Relaxed surfaces of BiKO2 (C2/c)

Miller indices refer to the conventional cell with roughly a = 7.8 Å, b = 8.2 Å, c = 5.9 Å, beta = 125.0°. A slab's termination, or an adsorbate's site, needn't be the most stable one. Unless it was free, the lattice is the bulk crystal's, which may come from another functional.

A (010) slab (6 Bi, 6 K and 12 O atoms), relaxed in r2SCAN:
24
Lattice="5.9654 0 0 -1.4691 6.4327 0 0 0 25.6176" pbc="T T F"
K 4.474 0 7.856
Bi 0.757 3.216 7.947
O 2.678 1.961 8.344
O 4.801 4.471 8.344
O -0.271 1.974 9.27
O 1.784 4.459 9.27
Bi 3.74 3.216 9.623
K 1.491 0 9.877
K 0.757 3.216 11.744
Bi 4.474 0 11.969
O 2.509 1.225 12.304
O -0.995 5.208 12.304
O 5.492 1.225 13.313
O 1.987 5.208 13.313
Bi 1.491 0 13.648
K 3.74 3.216 13.874
K 4.474 0 15.74
Bi 0.757 3.216 15.994
O 2.712 1.974 16.347
O 4.767 4.459 16.347
O -0.305 1.961 17.273
O 1.819 4.471 17.273
Bi 3.74 3.216 17.67
K 1.491 0 17.761

A (110) slab (6 Bi, 6 K and 12 O atoms), relaxed in r2SCAN:
24
Lattice="5.593 0 0 -2.3978 5.4623 0 0 0 29.2668" pbc="T T F"
K 1.511 2.302 7.906
O 4.234 2.155 8.336
Bi -1.245 4.33 9.076
O 2.269 4.493 9.102
Bi 4.38 1.082 10.116
O 0.865 0.921 10.2
O -1.022 3.338 10.877
K 1.681 3.161 11.508
K -0.991 5.259 12.764
O 1.757 5.112 13.363
O 2.225 2.058 14.019
Bi 4.301 1.862 14.101
O -1.6 3.881 15.247
Bi 1.917 4.076 15.166
O 4.461 0.826 15.903
K 1.615 0.679 16.503
K -1.057 2.777 17.759
O 1.647 2.6 18.39
O -0.241 5.017 19.067
Bi 1.837 4.856 19.151
O 3.949 1.445 20.165
Bi 1.87 1.608 20.19
O 1.984 3.783 20.931
K -0.887 3.637 21.36
